Relaxed surfaces of BaLa3Sb3 (R3c)

Miller indices refer to the conventional cell with roughly a = 14.0 Å, c = 8.6 Å. A slab's termination, or an adsorbate's site, needn't be the most stable one. Unless it was free, the lattice is the bulk crystal's, which may come from another functional.

A (10-10) slab (6 Ba, 18 La and 18 Sb atoms, net moment 10 μB), relaxed in r2SCAN with the first 18 atoms held:
42
Lattice="8.6641 0 0 0 13.9445 0 0 0 27.592" pbc="T T F"
La 8.259 0.972 11.641
La 3.927 12.973 11.641
La 2.483 3.512 11.925
La 6.815 10.432 11.925
Sb 5.055 1.842 12.948
Sb 0.722 12.103 12.948
La 6.815 4.484 13.609
La 2.483 9.461 13.609
Sb 3.611 6.051 13.709
Sb 7.943 7.894 13.709
Sb 0.722 2.764 14.544
Sb 5.055 11.181 14.544
Ba 2.659 0 15.075
Ba 6.991 0 15.075
La 1.039 6 15.667
La 5.371 7.944 15.667
La 3.927 3.46 15.951
La 8.259 10.484 15.951
La 0.962 3.175 8.232
La 5.294 10.769 8.232
Sb 3.356 4.857 8.911
Sb 7.688 9.087 8.911
Sb 2.206 0.768 9.603
Sb 6.538 13.177 9.603
La 5.19 2.304 9.685
La 0.858 11.64 9.685
Sb 7.859 4.114 10.551
Ba 5.499 6.862 10.613
Ba 1.167 7.082 10.613
Sb 3.527 9.83 10.551
Sb 6.527 5.247 16.986
Sb 2.195 8.698 16.986
La 8.153 2.526 17.526
La 3.821 11.418 17.526
Sb 5.077 0.867 17.727
Sb 0.745 13.077 17.727
Sb 1.937 4.336 18.582
Sb 6.269 9.608 18.582
Ba 4.195 6.781 19.105
Ba 8.527 7.164 19.105
La 2.462 1.26 19.358
La 6.794 12.685 19.358

A (10-10) slab (6 Ba, 18 La and 18 Sb atoms, net moment 10.3 μB), relaxed in r2SCAN with the first 16 atoms held:
42
Lattice="8.6641 0 0 0 13.9445 0 0 0 27.8763" pbc="T T F"
La 6.815 6 11.925
La 2.483 7.944 11.925
La 1.039 3.46 12.21
La 5.371 10.484 12.21
Sb 3.611 5.13 13.232
Sb 7.943 8.814 13.232
La 5.371 2.488 13.893
La 1.039 11.456 13.893
Sb 2.166 0.922 13.993
Sb 6.499 13.023 13.993
Sb 7.943 4.209 14.828
Sb 3.611 9.736 14.828
Ba 1.215 6.972 15.36
Ba 5.547 6.972 15.36
La 8.259 0.972 15.951
La 3.927 12.973 15.951
La 5.272 1.325 8.176
La 8.266 3.671 8.437
La 3.843 10.226 8.523
Sb 6.17 12.13 9.067
Sb 2.195 2.025 9.162
La 3.836 4.75 9.903
Sb 0.746 6.191 9.905
Sb 5.111 7.839 9.92
La 8.034 9.355 9.971
Sb 6.445 2.785 10.84
Sb 2.061 11.061 10.852
Ba 8.463 13.826 10.917
Ba 4.01 13.914 11.298
La 2.513 3.529 16.341
La 6.869 10.408 16.461
Sb 5.095 1.738 17.271
Sb 0.766 12.182 17.285
La 6.669 4.521 17.752
La 2.51 9.492 17.859
Sb 3.649 6.218 18.01
Sb 8.001 7.781 18.089
Sb 4.81 11.401 18.789
Sb 0.422 2.632 18.868
Ba 2.741 0.215 19.374
Ba 7.059 13.779 19.424
La 1.088 5.657 19.536

A (02-21) slab (12 Ba, 36 La and 36 Sb atoms, net moment 19.1 μB), relaxed in r2SCAN with the first 36 atoms held:
84
Lattice="9.9086 0 0 0.1928 19.8162 0 0 0 30.6683" pbc="T T F"
Sb 1.121 4.999 12.182
Sb 1.217 14.907 12.182
Ba 1.721 1.704 12.854
La 8.1 3.078 12.861
Ba 1.817 11.612 12.854
La 8.196 12.986 12.861
Sb 5.01 2.369 13.492
Sb 5.106 12.277 13.492
La 4.218 5.545 13.92
La 4.314 15.453 13.92
La 5.671 9.118 13.956
La 5.767 19.026 13.956
Sb 7.372 6.004 14.519
Sb 7.469 15.912 14.519
Sb 2.581 8.479 14.659
Sb 2.677 18.387 14.659
La 0.632 5.568 15.338
Ba 9.2 9.111 15.331
La 0.728 15.476 15.338
Ba 9.297 19.019 15.331
Sb 9.801 2.486 15.969
Sb 9.898 12.394 15.969
La 3.061 1.663 16.396
La 6.647 3.081 16.433
La 3.157 11.571 16.396
La 6.743 12.989 16.433
Sb 3.55 4.813 16.996
Sb 3.646 14.721 16.996
Sb 6.075 9.906 17.136
Sb 6.171 19.814 17.136
Ba 6.675 6.61 17.808
La 3.145 7.985 17.814
Ba 6.771 16.518 17.808
La 3.242 17.893 17.814
Sb 9.964 7.276 18.446
Sb 10.061 17.184 18.446
Ba 6.806 16.61 7.95
La 3.046 8.154 8.352
Sb 9.911 7.395 8.634
Sb 10.047 17.133 8.646
La 9.242 0.431 9.082
La 9.203 10.466 9.116
La 0.618 4.323 9.164
La 0.568 14.029 9.247
Sb 2.478 11.168 9.371
Sb 2.374 1.354 9.488
Sb 7.442 13.402 9.527
Sb 7.608 3.272 9.637
Ba 4.354 4.265 10.053
Ba 4.259 14.094 10.384
La 5.502 0.644 10.518
La 5.638 10.624 10.581
Sb 4.855 7.506 11.048
Sb 5.113 17.325 11.016
La 7.963 6.679 11.25
La 2.007 18.003 11.29
La 1.689 8.061 11.512
La 8.21 16.584 11.481
Sb 8.565 9.787 12.106
Sb 8.734 19.696 12.093
La 9.166 0.527 18.722
La 9.249 10.434 18.662
La 0.644 4.146 18.827
La 0.74 14.04 18.752
Sb 2.355 1.193 19.716
Sb 2.481 11.099 19.695
Sb 7.501 13.282 19.745
Sb 7.447 3.364 19.776
La 5.631 0.452 20.264
La 5.801 10.37 20.27
Ba 4.06 4.224 20.568
Ba 4.121 14.118 20.572
Sb 4.864 7.429 20.718
Sb 4.919 17.32 20.717
La 8.076 6.459 21.177
La 8.136 16.258 21.199
La 1.738 8.265 21.301
La 1.769 18.095 21.266
La 9.945 12.256 21.748
Sb 8.615 19.267 21.741
Sb 8.614 9.457 21.849
Sb 1.034 5.322 22.015
Sb 1.076 15.151 22.122
Ba 9.715 2.354 22.428

A (11-20) slab (4 Ba, 12 La and 12 Sb atoms, net moment 5.1 μB), relaxed in r2SCAN with the first 11 atoms held:
28
Lattice="8.5532 0 0 2.9255 8.1553 0 0 0 28.8745" pbc="T T F"
La 1.882 3.497 12.058
Sb 9.461 6.578 12.109
Ba 4.687 1.144 13.03
Ba 6.15 5.221 13.03
Sb 7.999 2.501 13.952
La 3.345 7.575 14.002
Sb 3.493 4.117 14.872
La 8.986 5.551 15.519
Sb 6.458 7.656 15.794
La 1.663 2.042 16.542
La 5.939 2.042 16.49
Sb 9.021 8.118 8.136
La 3.383 1.634 8.628
Sb 9.465 3.627 8.821
La 2.826 6.13 9.417
La 7.422 5.922 9.667
Sb 4.933 3.698 10.321
La 7.554 1.617 10.376
Sb 4.954 8.142 11.02
Sb 10.707 7.64 17.378
La 4.663 5.572 17.491
Sb 7.888 4.108 18.191
La 7.568 7.582 18.925
Sb 3.68 2.542 19.004
Ba 0.586 1.081 20.194
Ba 1.905 5.203 20.353
La 6.116 3.519 20.69
Sb 5.205 6.409 20.787

A (01-12) slab (6 Ba, 18 La and 18 Sb atoms, net moment 9.9 μB), relaxed in r2SCAN with the first 18 atoms held:
42
Lattice="8.5532 0 0 0 13.9445 0 0 0 27.7033" pbc="T T F"
Ba 1.873 0 11.648
Ba 6.15 6.972 11.648
La 4.71 2.488 11.978
La 0.433 4.484 11.978
La 7.402 10.432 12.546
La 3.125 10.484 12.546
Sb 0.908 7.894 13.005
Sb 5.185 13.023 13.005
La 7.622 0.972 14.001
La 3.345 6 14.001
Sb 2.182 2.764 14.082
Sb 6.458 4.209 14.082
Sb 4.956 8.814 14.621
Sb 0.679 12.103 14.621
Ba 3.336 0 15.726
Ba 7.612 6.972 15.726
La 1.896 9.461 16.055
La 6.173 11.456 16.055
La 7.501 9.146 8.241
La 3.225 11.771 8.241
Sb 3.837 1.008 8.804
La 1.53 3.311 8.803
La 5.807 3.661 8.803
Sb 8.113 5.964 8.804
La 1.944 7.916 9.962
Sb 4.988 9.769 10.008
Sb 0.711 11.148 10.008
La 6.22 13.001 9.962
Sb 7.749 1.848 10.572
Sb 3.472 5.124 10.572
La 0.344 3.426 16.923
La 4.621 3.546 16.923
Sb 6.693 0.801 17.083
Sb 2.416 6.171 17.083
La 4.956 8.101 17.943
La 0.679 12.816 17.943
Sb 7.848 9.78 18.184
Sb 3.571 11.137 18.184
Sb 2.345 1.673 18.626
Sb 6.622 5.299 18.626
Ba 0.592 7.108 19.728
Ba 4.869 13.808 19.728

A (21-31) slab (6 Ba, 18 La and 18 Sb atoms, net moment 10.3 μB), relaxed in r2SCAN with the first 18 atoms held:
42
Lattice="8.5532 0 0 0.1117 14.0804 0 0 0 27.609" pbc="T T F"
La 6.271 9.732 11.623
Ba 1.985 11.712 11.632
La 3.359 7.223 11.938
La 7.622 0.157 11.953
Sb 5.296 12.434 13.105
Sb 0.831 8.915 13.22
Sb 6.647 2.809 13.523
Sb 2.142 4.669 13.524
Ba 3.336 1.174 13.652
La 7.635 6.235 13.672
Sb 5.107 8.2 14.475
Sb 0.791 13.383 14.705
La 3.237 10.778 15.083
La 7.514 10.753 15.128
La 0.531 2.737 15.661
Ba 4.799 4.717 15.671
La 6.173 0.228 15.977
La 1.994 7.242 15.992
La 0.388 0.09 8.252
La 4.857 7.215 8.26
Ba 0.6 8.35 9.102
Sb 6.648 1.845 9.159
Sb 2.516 5.461 9.157
Sb 3.834 9.827 9.501
Sb 7.829 11.687 9.52
La 4.971 13.208 9.753
Sb 2.277 1.093 10.46
Sb 6.567 6.363 10.662
La 0.325 3.765 10.811
La 4.619 3.611 10.869
Sb 8.051 5.397 17.042
Sb 3.661 1.949 17.253
Sb 0.923 10.112 17.548
Sb 5.097 11.639 17.531
La 2.119 13.349 17.644
Ba 6.428 8.2 17.771
Sb 8.126 1.189 18.601
La 6.059 3.598 18.781
Sb 3.788 6.251 18.829
La 1.659 3.852 18.889
La 3.38 9.513 19.266
Ba 7.516 12.057 19.78

A (13-41) slab (8 Ba, 24 La and 24 Sb atoms, net moment 12 μB), relaxed in r2SCAN with the first 25 atoms held:
56
Lattice="9.9086 0 0 4.7615 15.7113 0 0 0 27.8605" pbc="T T F"
Sb 9.823 15.167 11.737
Ba 10.617 5.304 11.926
Sb 7.394 11.372 12.004
La 6.763 2.589 12.186
La 4.226 10.456 12.151
Sb 11.217 8.642 12.328
La 4.238 6.606 12.365
La 6.655 14.496 12.377
La 10.548 11.79 12.633
Sb 9.853 1.761 12.651
Sb 7.327 5.734 12.741
Ba 3.234 2.149 13.488
Sb 13.646 13.256 13.712
La 8.119 8.613 14.148
Sb 4.965 8.859 14.861
Ba 10.52 14.706 15.05
Sb 2.536 5.063 15.128
La 9.277 4.148 15.275
La 6.667 11.991 15.31
La 9.289 0.297 15.489
Sb 6.359 2.334 15.452
La 11.706 8.188 15.501
La 5.69 5.481 15.757
Sb 9.756 11.164 15.775
Sb 7.231 15.136 15.865
La 3.142 5.465 8.147
Ba 5.358 11.61 8.382
Sb 9.93 5.874 8.59
Sb 7.414 1.81 8.974
La 4.338 1.125 9.086
Sb 6.295 14.946 9.167
La 6.824 4.952 9.346
La 11.735 8.704 9.264
Sb 4.894 8.015 9.35
La 10.478 2.326 9.47
La 9.019 12.896 9.509
Sb 12.149 11.886 9.664
Ba 8.125 8.588 10.142
Sb 3.845 3.822 10.674
La 12.955 14.839 10.752
Sb 8.67 6.884 16.848
Ba 13.097 11.551 16.979
La 3.084 2.325 17.255
Sb 12.422 14.601 18.081
Sb 9.869 2.709 18.219
La 1.893 5.707 18.268
La 9.234 13.64 18.258
La 9.041 9.59 18.426
Ba 5.401 8.425 18.462
La 6.654 1.826 18.595
Sb 6.551 11.839 18.664
Sb 4.931 4.738 18.856
Sb 11.98 8.795 18.889
La 5.68 15.042 18.909
Sb 3.787 0.544 19.75
Ba 8.078 5.382 19.831
